Relaxed point defects in Sr6YRhB6O18 (R-3)

Each is one defect in a periodic cell, named by the atoms that it adds and removes. Nearby atoms may have rearranged, and its site needn't be the most stable one. Unless it was free, the lattice is the bulk crystal's, which may come from another functional.

One interstitial H atom (B24HO72Rh4Sr24Y4, charge -1), loosely relaxed in r2SCAN:
129
Lattice="-6.1157 -10.5927 0 6.1157 -10.5927 0 0 -7.0618 12.1542" pbc="T T T"
Sr -2.989 -13.092 0.24
Sr 0.613 -17.209 0.271
Sr 2.318 -12.074 0.274
O -1.247 -15.401 0.494
O 1.731 -14.595 0.514
O -0.473 -12.392 0.5
B 1.51 -5.592 0.839
B 0.454 -9.098 0.874
B -2 -6.472 0.866
O -3.175 -6.975 1.344
O 1.651 -4.32 1.306
O 0.583 -19.508 1.406
O -4.957 -11.924 1.378
O 4.352 -10.987 1.361
O 1.483 -9.856 1.354
Rh -0.004 -14.122 1.515
O 1.76 -6.688 1.642
O -1.523 -18.405 1.691
O 4.477 -13.354 1.686
O -2.937 -10.67 1.675
O -0.602 -8.727 1.684
O -1.142 -5.735 1.659
B -0.502 -19.152 2.194
B 4.602 -12.09 2.163
B -4.1 -11.179 2.173
O 0.455 -15.86 2.521
O -1.745 -13.633 2.503
O 1.254 -12.846 2.525
Sr -2.319 -16.148 2.707
Sr 2.97 -15.165 2.764
Sr -0.626 -11.041 2.78
Y 0.074 -7.053 3.109
Sr 3.157 -9.749 3.262
Sr -3.744 -8.508 3.316
Sr 0.624 -3.08 3.293
O -0.526 -19.485 3.545
O 4.862 -11.906 3.52
O -4.355 -11.032 3.532
B 0.499 -16.175 3.886
B -2.027 -13.51 3.865
B 1.513 -12.697 3.887
O 1.551 -16.915 4.328
O -3.185 -14.038 4.339
O 1.643 -11.432 4.374
O 1.338 -8.388 4.393
O -1.73 -7.396 4.436
Rh 0.004 -21.212 4.547
O 0.523 -5.308 4.46
O -2.969 -17.414 4.631
O -0.55 -15.814 4.703
O 4.508 -14.858 4.723
O 1.735 -13.805 4.677
O -1.182 -12.77 4.672
O -1.626 -9.764 4.756
B 2.368 -7.808 5.147
B -0.568 -4.971 5.239
B -1.543 -8.499 5.255
O 0.491 -22.948 5.543
O -1.72 -20.833 5.544
O 1.227 -19.901 5.551
Sr -0.788 -18.15 5.827
Sr 3.76 -12.706 5.831
Sr -3.128 -11.576 5.815
Y -0.013 -14.111 6.086
Sr -3.787 -15.584 6.306
O -3.424 -18.919 6.366
Sr 3.085 -16.662 6.36
Sr 0.759 -10.058 6.361
O -1.363 -8.307 6.618
O -0.577 -5.257 6.6
H 1.057 -7.318 6.684
B 0.54 -23.274 6.901
B -2.032 -20.666 6.903
B 1.474 -19.736 6.913
O 1.577 -18.472 7.407
O -4.493 -13.367 7.352
O 3.035 -10.773 7.426
O 1.131 -15.468 7.49
O -1.766 -14.468 7.47
O 0.531 -12.391 7.457
Rh -0.09 -6.994 7.598
O -0.524 -22.972 7.726
O 1.73 -20.842 7.707
O -1.182 -19.916 7.712
O -1.689 -16.835 7.804
O 3.117 -14.166 7.795
O -1.589 -11.324 7.83
B -1.548 -15.569 8.276
B 1.981 -14.725 8.287
B -0.53 -12.052 8.273
O -4.866 -16.333 8.577
O 0.476 -8.756 8.579
O 4.125 -17.055 8.671
Sr 3.722 -19.683 8.843
Sr -3.137 -18.686 8.811
Sr 5.399 -14.635 8.865
Y -0.027 -21.23 9.085
Sr 0.603 -17.205 9.391
Sr -2.983 -13.121 9.376
Sr 2.327 -12.076 9.386
O -1.284 -15.401 9.636
O -0.493 -12.392 9.629
O 1.719 -14.607 9.652
B -4.596 -16.196 9.933
B 0.482 -9.093 9.926
B 3.948 -17.015 10.024
O 1.513 -9.842 10.415
O 1.163 -22.554 10.512
O -1.777 -21.52 10.505
O 0.56 -19.534 10.486
O -4.473 -14.943 10.457
O 2.847 -17.589 10.59
Rh -0.022 -14.125 10.639
O -4.378 -17.314 10.726
O -0.594 -8.751 10.734
O -1.694 -23.893 10.822
O 3.154 -21.254 10.821
O -1.526 -18.4 10.818
O 4.859 -16.303 10.815
B -1.542 -22.627 11.3
B 2.002 -21.793 11.306
B -0.498 -19.158 11.291
O 1.232 -12.836 11.642
O 0.433 -15.852 11.669
O -1.751 -13.666 11.652
Sr -2.372 -16.191 11.871
Sr 2.928 -15.115 11.921
Sr -0.632 -11.047 11.854
Y 6.089 -17.645 12.115

One interstitial H atom (B24HO72Rh4Sr24Y4, atomic moments summing to 1 μB), loosely relaxed in r2SCAN:
129
Lattice="-6.1157 -10.5927 0 6.1157 -10.5927 0 0 -7.0618 12.1542" pbc="T T T"
Sr 0.938 -17.042 0.261
Sr -2.953 -13.165 0.279
Sr 2.353 -12.116 0.256
O 2.098 -14.776 0.452
O -0.476 -12.334 0.526
O -1.392 -15.35 0.651
H -1.384 -17.851 0.794
B 1.52 -5.64 0.84
B 0.464 -9.145 0.852
B -1.968 -6.477 0.856
O 0.558 -19.399 1.332
O 1.546 -9.85 1.283
O 1.623 -4.378 1.345
O -4.939 -11.928 1.387
O 4.368 -10.876 1.387
O -3.066 -7.08 1.387
Rh 0.025 -14.105 1.551
O 1.776 -6.753 1.625
O -1.127 -5.705 1.632
O -1.522 -18.264 1.691
O 4.512 -13.254 1.672
O -2.99 -10.571 1.718
O -0.57 -8.791 1.687
B -0.453 -19.1 2.168
B 4.595 -11.996 2.177
B -4.112 -11.167 2.195
O 0.555 -15.881 2.527
O 1.391 -12.831 2.519
O -2.036 -13.395 2.591
Sr 3.006 -15.082 2.766
Sr -0.683 -11.119 2.77
Sr -2.462 -16.003 2.852
Y 0.009 -7.068 3.039
Sr 3.072 -9.647 3.327
Sr -3.712 -8.528 3.334
Sr 0.615 -3.054 3.314
O -0.559 -19.433 3.48
O 4.809 -11.848 3.548
O -4.412 -11.04 3.555
B 0.51 -16.197 3.87
B -2.17 -13.416 3.946
B 1.567 -12.665 3.88
O 1.507 -16.96 4.406
O 1.633 -11.406 4.403
O 1.167 -8.416 4.446
O -1.741 -7.368 4.441
O 0.584 -5.375 4.43
Rh -0.044 -21.166 4.549
O -3.243 -14.044 4.519
O -0.58 -15.814 4.647
O -2.951 -17.717 4.728
O 1.765 -13.774 4.695
O -1.246 -12.736 4.747
O -1.699 -9.745 4.74
O 4.613 -14.834 4.754
B -1.525 -8.485 5.228
B 2.015 -7.65 5.231
B -0.483 -5.007 5.234
O 0.437 -22.87 5.579
O -1.76 -20.71 5.573
O 1.208 -19.891 5.56
Sr -0.638 -18.085 5.792
Sr 3.746 -12.665 5.839
Sr -3.19 -11.559 5.841
Y -0.031 -14.119 6.031
Sr 3.132 -16.631 6.348
Sr 0.602 -10.137 6.345
Sr -3.801 -15.568 6.39
O -1.24 -8.336 6.581
O 1.745 -7.498 6.589
O -0.476 -5.319 6.594
B 0.459 -23.21 6.936
B -2.015 -20.579 6.941
B 1.479 -19.73 6.92
O 1.641 -18.464 7.394
O -4.613 -13.355 7.405
O 0.589 -12.44 7.447
O 2.936 -10.504 7.427
O 1.158 -15.458 7.457
O -1.757 -14.474 7.456
Rh 0.001 -7.052 7.598
O -0.613 -22.889 7.746
O 1.707 -20.837 7.717
O -1.16 -19.846 7.742
O -1.649 -16.844 7.772
O 3.174 -14.201 7.827
O -1.517 -11.343 7.761
B -0.485 -12.087 8.244
B -1.525 -15.577 8.255
B 1.996 -14.724 8.27
O 4.368 -17.201 8.589
O -4.87 -16.353 8.61
O 0.481 -8.794 8.589
Sr 3.761 -19.708 8.78
Sr -3.157 -18.652 8.826
Sr -0.615 -25.172 8.906
Y -0.01 -21.219 9.171
Sr 0.57 -17.247 9.344
Sr -2.948 -13.132 9.321
Sr 2.283 -12.025 9.375
O -1.277 -15.412 9.615
O 1.709 -14.588 9.63
O -0.465 -12.399 9.606
B 4.076 -17.08 9.943
B 0.494 -9.102 9.946
B -4.571 -16.194 9.96
O 2.893 -17.578 10.407
O -4.419 -14.933 10.446
O 1.526 -9.849 10.436
O 1.288 -22.516 10.457
O -1.747 -21.846 10.508
O 0.562 -19.506 10.521
Rh -0.027 -14.129 10.627
O 3.266 -21.184 10.659
O -0.571 -8.732 10.745
O -1.564 -18.452 10.794
O -4.349 -17.305 10.752
O 4.908 -16.348 10.767
O -1.49 -24.152 11.229
B 2.212 -21.81 11.243
B -0.505 -19.131 11.326
B -1.53 -22.799 11.49
O 0.379 -15.899 11.639
O -1.757 -13.649 11.634
O 1.249 -12.858 11.634
Sr 2.806 -15.276 11.79
Sr -2.338 -16.217 11.889
Sr -0.637 -11.04 11.87
Y -6.096 -17.668 12.123

Si in place of one B atom (B23O72Rh4SiSr24Y4, charge +1), loosely relaxed in r2SCAN:
128
Lattice="-6.1157 -10.5927 0 6.1157 -10.5927 0 0 -7.0618 12.1542" pbc="T T T"
Sr 0.641 -17.198 0.255
Sr -2.937 -13.154 0.276
Sr 2.287 -12.034 0.253
O -1.253 -15.419 0.514
O 1.756 -14.566 0.53
O -0.463 -12.392 0.52
B 1.506 -5.615 0.849
B 0.499 -9.099 0.876
B -2.022 -6.408 0.86
O 0.735 -19.583 1.194
O 1.653 -4.351 1.339
O 4.446 -12.826 1.407
O -4.927 -11.967 1.4
O 1.54 -9.843 1.363
O -3.163 -6.941 1.377
Rh -0.002 -14.133 1.522
O -1.641 -18.383 1.608
O 4.716 -10.447 1.614
O 1.707 -6.727 1.647
O -1.193 -5.608 1.644
O -2.924 -10.692 1.712
O -0.576 -8.747 1.675
Si -0.639 -19.542 2.021
B 4.725 -11.786 2.199
B -4.082 -11.207 2.201
O 0.468 -15.868 2.529
O -1.739 -13.692 2.528
O 1.259 -12.847 2.537
Sr -2.38 -16.213 2.761
Sr 2.915 -15.131 2.79
Sr -0.644 -11.052 2.779
Y -0.042 -7.025 3.039
Sr -5.443 -13.679 3.329
Sr -3.751 -8.525 3.324
O 4.884 -11.875 3.547
Sr 2.943 -9.573 3.481
O -0.434 -19.507 3.618
O -4.372 -11.055 3.556
B 0.468 -16.182 3.887
B -2.01 -13.537 3.885
B 1.502 -12.688 3.898
O 1.506 -16.914 4.381
O -3.175 -14.049 4.373
O 1.609 -11.422 4.397
O -1.783 -7.39 4.441
O 1.07 -8.374 4.487
O 0.593 -5.366 4.453
Rh 0.015 -21.225 4.616
O -2.961 -17.818 4.716
O -0.612 -15.829 4.679
O 4.601 -14.854 4.699
O 1.748 -13.795 4.689
O -1.164 -12.782 4.68
O -1.676 -9.766 4.749
B -1.535 -8.501 5.235
B 1.965 -7.632 5.248
B -0.5 -5.007 5.228
O 0.488 -22.969 5.578
O -1.742 -20.802 5.581
O 1.26 -19.931 5.59
Sr -0.608 -18.111 5.831
Sr 3.747 -12.701 5.843
Sr -3.132 -11.609 5.823
Y -0.015 -14.141 6.088
Sr 3.126 -16.67 6.373
Sr -3.751 -15.552 6.361
Sr 0.56 -10.169 6.371
O -1.272 -8.33 6.592
O 1.731 -7.434 6.594
O -0.526 -5.318 6.584
B 0.491 -23.254 6.942
B -2.02 -20.619 6.934
B 1.517 -19.767 6.946
O 1.648 -18.502 7.435
O -4.591 -13.388 7.443
O 2.923 -10.515 7.418
O 1.155 -15.496 7.477
O -1.755 -14.452 7.495
O 0.586 -12.464 7.484
Rh -0.008 -7.047 7.593
O -0.593 -22.893 7.725
O 1.749 -20.882 7.734
O -1.163 -19.86 7.714
O -1.646 -16.828 7.786
O 3.16 -14.216 7.789
O -1.5 -11.329 7.785
B -1.523 -15.566 8.287
B 1.996 -14.732 8.27
B -0.486 -12.097 8.277
O 0.538 -8.799 8.535
O 4.362 -17.21 8.617
O -4.874 -16.326 8.574
Sr 3.721 -19.73 8.829
Sr -3.11 -18.672 8.819
Sr -0.634 -25.185 8.856
Y -0.004 -21.203 9.123
Sr 0.608 -17.211 9.397
Sr -2.973 -13.107 9.387
Sr 2.367 -12.06 9.378
O -1.26 -15.41 9.645
O 1.716 -14.577 9.625
O -0.481 -12.399 9.636
B -4.546 -16.175 9.91
B 0.505 -9.152 9.866
B 4.112 -17.082 9.98
O -4.423 -14.934 10.439
O 1.535 -9.838 10.432
O 1.164 -22.542 10.539
O -1.758 -21.535 10.518
O 0.587 -19.509 10.512
O 2.942 -17.573 10.48
O -0.603 -8.812 10.633
O -4.271 -17.312 10.669
Rh -0.008 -14.12 10.651
O -1.652 -23.909 10.817
O 3.169 -21.267 10.819
O -1.516 -18.406 10.83
O 4.99 -16.375 10.788
B -1.521 -22.646 11.31
B 2.016 -21.783 11.322
B -0.488 -19.15 11.311
O 1.254 -12.83 11.642
O 0.47 -15.864 11.668
O -1.742 -13.652 11.665
Sr 2.933 -15.12 11.823
Sr -0.632 -11.033 11.837
Y -5.947 -17.818 11.95
Sr -2.348 -16.186 11.901

Si in place of one B atom (B23O72Rh4SiSr24Y4, charge -1), loosely relaxed in r2SCAN:
128
Lattice="-6.1157 -10.5927 0 6.1157 -10.5927 0 0 -7.0618 12.1542" pbc="T T T"
Sr 0.679 -17.169 0.291
Sr -2.838 -13.158 0.256
Sr 2.15 -12.018 0.286
O -0.348 -11.44 0.398
O -1.267 -15.477 0.532
O 1.818 -14.686 0.553
B -2.021 -6.421 0.848
B 1.507 -5.546 0.834
B 0.54 -9.095 0.858
O 0.642 -19.569 1.169
O 1.657 -9.711 1.336
O 1.599 -4.255 1.254
O 4.439 -12.891 1.441
O -4.873 -11.956 1.396
O -3.137 -6.997 1.352
Rh 0.034 -14.157 1.549
O 4.739 -10.523 1.637
O -1.218 -5.6 1.638
O -1.87 -18.57 1.676
O -0.511 -8.724 1.68
O 1.713 -6.615 1.671
O -2.96 -10.573 1.759
Si -0.696 -19.558 2.048
B 4.715 -11.838 2.219
B -4.079 -11.173 2.223
O -1.76 -13.577 2.501
O 1.312 -12.796 2.539
O 0.224 -17.112 2.711
Sr -2.204 -16.272 2.738
Sr 2.888 -15.034 2.809
Sr -0.659 -11.059 2.77
Y -0.05 -7.001 3.02
Sr 2.246 -18.982 3.284
Sr -5.398 -13.684 3.299
Sr 2.931 -9.528 3.444
O -0.472 -19.599 3.644
O 4.888 -11.937 3.573
O -4.385 -11.078 3.583
B 0.516 -16.527 3.896
B -2.018 -13.52 3.855
B 1.525 -12.587 3.886
O 1.767 -16.677 4.432
O -3.154 -14.085 4.368
O 1.549 -11.312 4.374
O -1.776 -7.433 4.411
O 1.052 -8.347 4.483
O 0.606 -5.356 4.459
Rh -0.002 -21.279 4.638
O -2.963 -17.818 4.737
O -0.501 -15.942 4.683
O 4.615 -14.852 4.719
O 1.803 -13.66 4.718
O -1.169 -12.807 4.696
O -1.664 -9.801 4.802
B -1.544 -8.517 5.231
B 1.95 -7.624 5.243
B -0.476 -4.989 5.236
O 0.504 -23.005 5.617
O -1.759 -20.825 5.595
O 1.222 -19.927 5.594
Sr -3.125 -11.617 5.82
Sr -0.71 -18.19 5.851
Sr 3.798 -12.718 5.857
Y 0.042 -14.2 5.993
Sr 3.19 -16.666 6.379
Sr -3.743 -15.539 6.35
Sr 0.525 -10.19 6.352
O -1.291 -8.309 6.594
O 1.716 -7.424 6.589
O -0.486 -5.289 6.6
B -2.049 -20.644 6.945
B 1.499 -19.763 6.946
B 0.512 -23.251 6.988
O 1.638 -18.49 7.419
O 2.891 -10.542 7.416
O 1.21 -15.481 7.452
O -1.724 -14.442 7.46
O -4.57 -13.395 7.48
O 0.568 -12.491 7.453
Rh -0.014 -7.035 7.591
O 1.723 -20.865 7.749
O -1.21 -19.872 7.725
O -1.648 -16.816 7.749
O -0.562 -22.871 7.77
O 3.197 -14.189 7.804
O -1.51 -11.333 7.778
B -1.512 -15.553 8.252
B 2.026 -14.711 8.258
B -0.492 -12.115 8.25
O 0.488 -8.809 8.524
O 4.366 -17.209 8.624
O -4.855 -16.342 8.581
Sr 3.71 -19.732 8.839
Sr -3.18 -18.653 8.774
Sr -0.599 -25.165 8.896
Y -0.038 -21.147 9.207
Sr 0.672 -17.147 9.335
Sr -2.976 -13.102 9.406
Sr 2.341 -12.055 9.387
O -1.247 -15.411 9.613
O 1.724 -14.57 9.609
O -0.481 -12.391 9.618
B -4.542 -16.163 9.925
B 0.488 -9.154 9.863
B 4.111 -17.087 9.988
O -4.437 -14.908 10.416
O 1.53 -9.83 10.406
O 1.168 -22.516 10.526
O -1.785 -21.625 10.529
O 0.515 -19.402 10.498
O 2.933 -17.578 10.466
O -1.706 -18.522 10.644
Rh -0.002 -14.117 10.628
O -0.61 -8.81 10.638
O -4.281 -17.285 10.697
O -1.635 -23.986 10.836
O 3.168 -21.249 10.806
O 4.989 -16.394 10.795
B -1.534 -22.724 11.344
B 2.043 -21.807 11.343
B -0.531 -18.84 11.26
O 0.464 -15.853 11.64
O 1.255 -12.827 11.626
O -1.73 -13.654 11.65
Sr 2.919 -15.124 11.833
Sr -2.234 -16.28 11.917
Sr -0.646 -11.027 11.857
Y -5.946 -17.821 11.979

Si in place of one B atom (B23O72Rh4SiSr24Y4, atomic moments summing to 1 μB), loosely relaxed in r2SCAN:
128
Lattice="-6.1157 -10.5927 0 6.1157 -10.5927 0 0 -7.0618 12.1542" pbc="T T T"
Sr 0.655 -17.197 0.241
Sr -2.93 -13.169 0.271
Sr 2.272 -12.019 0.254
O -1.257 -15.429 0.516
O 1.755 -14.573 0.53
O -0.457 -12.394 0.525
B -2.042 -6.385 0.85
B 1.526 -5.589 0.846
B 0.531 -9.281 0.924
O 0.729 -19.565 1.195
O 4.415 -12.849 1.441
O -4.933 -11.972 1.398
O -3.161 -6.95 1.387
O 1.66 -4.332 1.361
Rh 0.001 -14.142 1.526
O 1.61 -9.898 1.508
O -1.667 -18.408 1.618
O 4.74 -10.466 1.606
O 1.714 -6.706 1.646
O -2.927 -10.704 1.707
O -0.528 -8.82 1.718
O -1.2 -5.609 1.653
Si -0.65 -19.555 2.014
B 4.717 -11.793 2.201
B -4.086 -11.213 2.195
O 0.467 -15.878 2.532
O -1.741 -13.705 2.53
O 1.256 -12.867 2.553
Sr -2.375 -16.222 2.754
Sr 2.923 -15.123 2.786
Sr -0.655 -11.094 2.806
Y -0.041 -7.054 2.999
Sr -3.749 -8.514 3.306
Sr 0.654 -3.101 3.32
O -4.377 -11.049 3.549
Sr 2.969 -9.59 3.518
O -0.439 -19.52 3.611
O 4.878 -11.869 3.553
B 0.464 -16.176 3.895
B -2.02 -13.554 3.886
B 1.504 -12.708 3.912
O 1.494 -16.924 4.384
O -3.19 -14.063 4.363
O 1.611 -11.442 4.414
O -1.786 -7.373 4.423
O 0.59 -5.387 4.442
O 1.084 -8.366 4.482
Rh 0.01 -21.233 4.617
O -2.947 -17.808 4.73
O -0.611 -15.813 4.686
O 4.61 -14.849 4.695
O 1.75 -13.814 4.704
O -1.186 -12.795 4.685
O -1.684 -9.745 4.732
B -1.544 -8.48 5.22
B 1.973 -7.623 5.247
B -0.496 -5.016 5.216
O 0.479 -22.977 5.575
O -1.734 -20.811 5.593
O 1.262 -19.931 5.587
Sr -0.597 -18.093 5.839
Sr -3.152 -11.6 5.8
Sr 3.745 -12.71 5.851
Y -0.019 -14.114 6.123
Sr 0.563 -10.132 6.338
Sr 3.123 -16.662 6.361
Sr -3.752 -15.543 6.362
O -1.279 -8.311 6.577
O 1.73 -7.432 6.592
O -0.523 -5.313 6.577
B 0.5 -23.257 6.943
B -2.019 -20.611 6.942
B 1.513 -19.763 6.946
O 1.653 -18.494 7.422
O -4.568 -13.373 7.434
O 0.555 -12.398 7.439
O 2.918 -10.494 7.42
O 1.164 -15.491 7.465
O -1.766 -14.471 7.49
O -1.557 -11.288 7.643
Rh -0.013 -7.035 7.586
O -0.584 -22.902 7.727
O 1.727 -20.871 7.742
O -1.16 -19.855 7.718
O -1.656 -16.846 7.767
O 3.163 -14.211 7.773
B -0.499 -11.925 8.23
B -1.544 -15.588 8.287
B 2.017 -14.754 8.277
O 0.512 -8.804 8.531
O 4.363 -17.2 8.616
O -4.872 -16.317 8.567
Sr 3.737 -19.745 8.828
Sr -3.117 -18.661 8.827
Sr -0.646 -25.181 8.873
Y -0.018 -21.213 9.138
Sr 0.609 -17.194 9.412
Sr -2.907 -13.076 9.389
Sr 2.264 -12.054 9.393
O -1.298 -15.43 9.638
O 1.752 -14.648 9.631
O -0.415 -12.017 9.587
B -4.53 -16.13 9.898
B 0.508 -9.13 9.874
B 4.12 -17.091 9.985
O -4.446 -14.877 10.399
O 1.577 -9.743 10.447
O 1.176 -22.533 10.529
O -1.781 -21.588 10.507
O 0.57 -19.516 10.511
O 2.961 -17.605 10.479
Rh -0.009 -14.114 10.64
O -0.595 -8.791 10.646
O -4.232 -17.249 10.671
O 3.159 -21.226 10.825
O -1.571 -18.482 10.826
O 4.994 -16.383 10.794
O -1.636 -23.958 10.851
B -1.535 -22.685 11.314
B 2.017 -21.77 11.317
B -0.504 -19.165 11.311
O 1.293 -12.805 11.646
O 0.439 -16.252 11.72
O -1.778 -13.572 11.654
Sr 2.866 -15.144 11.837
Sr -0.634 -11.041 11.837
Y -5.899 -17.789 11.937
Sr -2.233 -16.194 11.888

Si in place of one B atom (B23O72Rh4SiSr24Y4, charge +1), loosely relaxed in HSE06:
128
Lattice="-6.1157 -10.5927 0 6.1157 -10.5927 0 0 -7.0618 12.1542" pbc="T T T"
Sr 0.655 -17.196 0.252
Sr -2.948 -13.167 0.272
Sr 2.292 -12.031 0.256
O -1.233 -15.413 0.514
O 1.737 -14.554 0.528
O -0.468 -12.418 0.519
B 1.488 -5.603 0.842
B 0.515 -9.09 0.869
B -2.022 -6.426 0.854
O 0.706 -19.572 1.188
O 1.557 -9.834 1.344
O 1.63 -4.336 1.316
O 4.445 -12.824 1.42
O -4.912 -11.945 1.39
O -3.163 -6.964 1.356
Rh -0.001 -14.136 1.52
O -1.665 -18.401 1.625
O 4.726 -10.457 1.614
O -1.208 -5.625 1.645
O -2.928 -10.665 1.734
O -0.548 -8.748 1.68
O 1.694 -6.698 1.652
Si -0.657 -19.553 2.028
B 4.734 -11.785 2.203
B -4.085 -11.188 2.205
O 0.47 -15.848 2.529
O -1.722 -13.706 2.527
O 1.234 -12.858 2.538
Sr -2.375 -16.219 2.759
Sr 2.925 -15.123 2.79
Sr -0.653 -11.051 2.781
Y -0.05 -7.02 3.043
Sr -5.433 -13.685 3.327
Sr -3.744 -8.511 3.323
O 4.911 -11.87 3.546
Sr 2.933 -9.562 3.475
O -0.437 -19.531 3.619
O -4.39 -11.043 3.553
B 0.48 -16.174 3.88
B -2.009 -13.557 3.878
B 1.484 -12.678 3.891
O 1.524 -16.903 4.358
O -3.173 -14.075 4.352
O 1.587 -11.409 4.373
O -1.775 -7.412 4.44
O 1.08 -8.358 4.485
O 0.571 -5.362 4.451
Rh 0.013 -21.229 4.614
O -2.959 -17.807 4.731
O -0.589 -15.836 4.684
O 4.584 -14.864 4.72
O 1.736 -13.77 4.693
O -1.181 -12.804 4.684
O -1.661 -9.774 4.772
B -1.52 -8.507 5.245
B -0.513 -5.015 5.235
B 1.965 -7.621 5.253
O 0.496 -22.949 5.58
O -1.724 -20.819 5.579
O 1.24 -19.938 5.591
Sr -0.617 -18.109 5.836
Sr 3.751 -12.719 5.843
Sr -3.128 -11.605 5.824
Y -0.011 -14.144 6.088
Sr 3.12 -16.677 6.368
Sr -3.755 -15.539 6.362
Sr 0.565 -10.175 6.376
O -1.248 -8.325 6.594
O 1.719 -7.417 6.592
O -0.533 -5.338 6.584
B 0.509 -23.246 6.937
B -2.017 -20.637 6.925
B 1.505 -19.76 6.939
O 1.633 -18.494 7.416
O -4.569 -13.376 7.424
O 2.927 -10.538 7.397
O 1.173 -15.475 7.476
O -1.744 -14.476 7.49
O 0.564 -12.462 7.483
Rh -0.007 -7.043 7.583
O -0.566 -22.898 7.729
O 1.742 -20.859 7.739
O -1.176 -19.881 7.716
O -1.624 -16.84 7.806
O 3.159 -14.192 7.813
O -1.515 -11.339 7.805
B -1.507 -15.575 8.292
B 1.995 -14.715 8.282
B -0.499 -12.105 8.286
O 0.542 -8.773 8.537
O 4.382 -17.225 8.617
O -4.898 -16.334 8.574
Sr 3.724 -19.736 8.835
Sr -3.1 -18.664 8.822
Sr -0.644 -25.179 8.854
Y -0.001 -21.207 9.124
Sr 0.618 -17.21 9.396
Sr -2.979 -13.112 9.389
Sr 2.363 -12.056 9.381
O -1.241 -15.405 9.644
O 1.701 -14.564 9.631
O -0.488 -12.42 9.638
B -4.563 -16.169 9.902
B 0.523 -9.14 9.863
B 4.111 -17.099 9.972
O -4.445 -14.925 10.419
O 1.557 -9.829 10.406
O 1.177 -22.527 10.535
O -1.747 -21.558 10.516
O 0.562 -19.507 10.512
O 2.942 -17.597 10.458
Rh -0.009 -14.122 10.648
O -0.576 -8.811 10.639
O -4.281 -17.293 10.668
O -1.633 -23.921 10.84
O 3.167 -21.246 10.84
O 4.974 -16.392 10.788
O -1.536 -18.419 10.851
B -1.507 -22.655 11.318
B 2.015 -21.769 11.327
B -0.503 -19.16 11.32
O 1.23 -12.839 11.642
O 0.476 -15.839 11.669
O -1.724 -13.669 11.667
Sr 2.942 -15.121 11.829
Sr -0.642 -11.034 11.841
Y -5.943 -17.802 11.944
Sr -2.34 -16.193 11.903

Si in place of one B atom (B23O72Rh4SiSr24Y4, atomic moments summing to 1 μB), loosely relaxed in HSE06:
128
Lattice="-6.1157 -10.5927 0 6.1157 -10.5927 0 0 -7.0618 12.1542" pbc="T T T"
Sr 0.671 -17.196 0.229
Sr -2.942 -13.177 0.266
Sr 2.275 -12.021 0.253
O -1.237 -15.419 0.516
O 1.735 -14.565 0.528
O -0.46 -12.42 0.528
B -2.044 -6.399 0.845
B 1.511 -5.581 0.84
B 0.55 -9.281 0.925
O 0.703 -19.552 1.192
O 1.636 -4.32 1.34
O 4.417 -12.844 1.446
O -4.914 -11.949 1.388
O -3.159 -6.973 1.369
Rh -0.001 -14.145 1.527
O 1.631 -9.897 1.498
O -1.694 -18.421 1.635
O 4.745 -10.475 1.604
O -2.927 -10.672 1.733
O -0.499 -8.826 1.725
O 1.706 -6.683 1.652
O -1.216 -5.625 1.656
Si -0.667 -19.561 2.023
B 4.727 -11.793 2.204
B -4.086 -11.194 2.2
O 0.468 -15.854 2.534
O -1.723 -13.718 2.53
O 1.232 -12.879 2.554
Sr -2.375 -16.231 2.756
Sr 2.926 -15.12 2.792
Sr -0.665 -11.092 2.814
Y -0.041 -7.048 3.004
Sr -3.744 -8.511 3.311
Sr 0.665 -3.102 3.319
O -4.398 -11.04 3.547
Sr 2.963 -9.581 3.52
O -0.44 -19.536 3.617
O 4.901 -11.864 3.55
B 0.477 -16.168 3.889
B -2.02 -13.573 3.879
B 1.488 -12.698 3.905
O -3.187 -14.09 4.343
O 1.513 -16.911 4.364
O 1.59 -11.431 4.393
O -1.777 -7.393 4.423
O 0.567 -5.38 4.44
O 1.096 -8.35 4.481
Rh 0.012 -21.233 4.619
O -2.949 -17.795 4.742
O -0.589 -15.819 4.689
O 4.592 -14.857 4.713
O 1.74 -13.791 4.706
O -1.201 -12.814 4.687
O -1.666 -9.754 4.753
B -1.526 -8.487 5.229
B -0.512 -5.022 5.222
B 1.971 -7.608 5.252
O 0.486 -22.96 5.575
O -1.72 -20.828 5.592
O 1.241 -19.94 5.591
Sr -0.603 -18.095 5.842
Sr -3.152 -11.588 5.797
Sr 3.749 -12.716 5.855
Y -0.018 -14.117 6.12
Sr 0.569 -10.131 6.339
Sr 3.119 -16.671 6.358
Sr -3.761 -15.538 6.362
O -1.253 -8.301 6.577
O 1.714 -7.412 6.59
O -0.53 -5.334 6.576
B 0.518 -23.251 6.936
B -2.021 -20.631 6.935
B 1.501 -19.755 6.942
O 1.639 -18.484 7.404
O -4.547 -13.365 7.413
O 0.531 -12.394 7.437
O 2.916 -10.52 7.399
O 1.182 -15.471 7.462
O -1.757 -14.494 7.488
Rh -0.01 -7.033 7.583
O -0.557 -22.911 7.731
O 1.72 -20.848 7.75
O -1.178 -19.877 7.721
O -1.571 -11.29 7.65
O -1.633 -16.856 7.784
O 3.164 -14.186 7.796
B -0.516 -11.929 8.232
B -1.53 -15.597 8.293
B 2.02 -14.737 8.285
O 0.518 -8.777 8.531
O 4.383 -17.214 8.614
O -4.894 -16.325 8.566
Sr 3.739 -19.748 8.827
Sr -3.108 -18.659 8.826
Sr -0.654 -25.178 8.873
Y -0.021 -21.216 9.135
Sr 0.625 -17.193 9.414
Sr -2.917 -13.089 9.385
Sr 2.256 -12.044 9.39
O -1.283 -15.425 9.638
O 1.74 -14.64 9.631
O -0.427 -12.029 9.583
B -4.548 -16.126 9.891
B 0.525 -9.117 9.868
B 4.121 -17.109 9.976
O -4.47 -14.87 10.378
O 1.596 -9.739 10.417
O 1.189 -22.519 10.525
O -1.773 -21.613 10.504
O 0.545 -19.512 10.511
O 2.963 -17.631 10.455
Rh -0.009 -14.116 10.644
O -0.568 -8.79 10.649
O -4.241 -17.231 10.671
O 3.152 -21.201 10.844
O 4.978 -16.4 10.794
O -1.609 -23.971 10.876
O -1.589 -18.496 10.854
B -1.518 -22.694 11.321
B 2.013 -21.756 11.323
B -0.518 -19.176 11.323
O 1.278 -12.813 11.646
O 0.448 -16.242 11.727
O -1.766 -13.583 11.656
Sr 2.875 -15.14 11.84
Sr -0.647 -11.04 11.834
Y -5.9 -17.779 11.937
Sr -2.219 -16.206 11.892
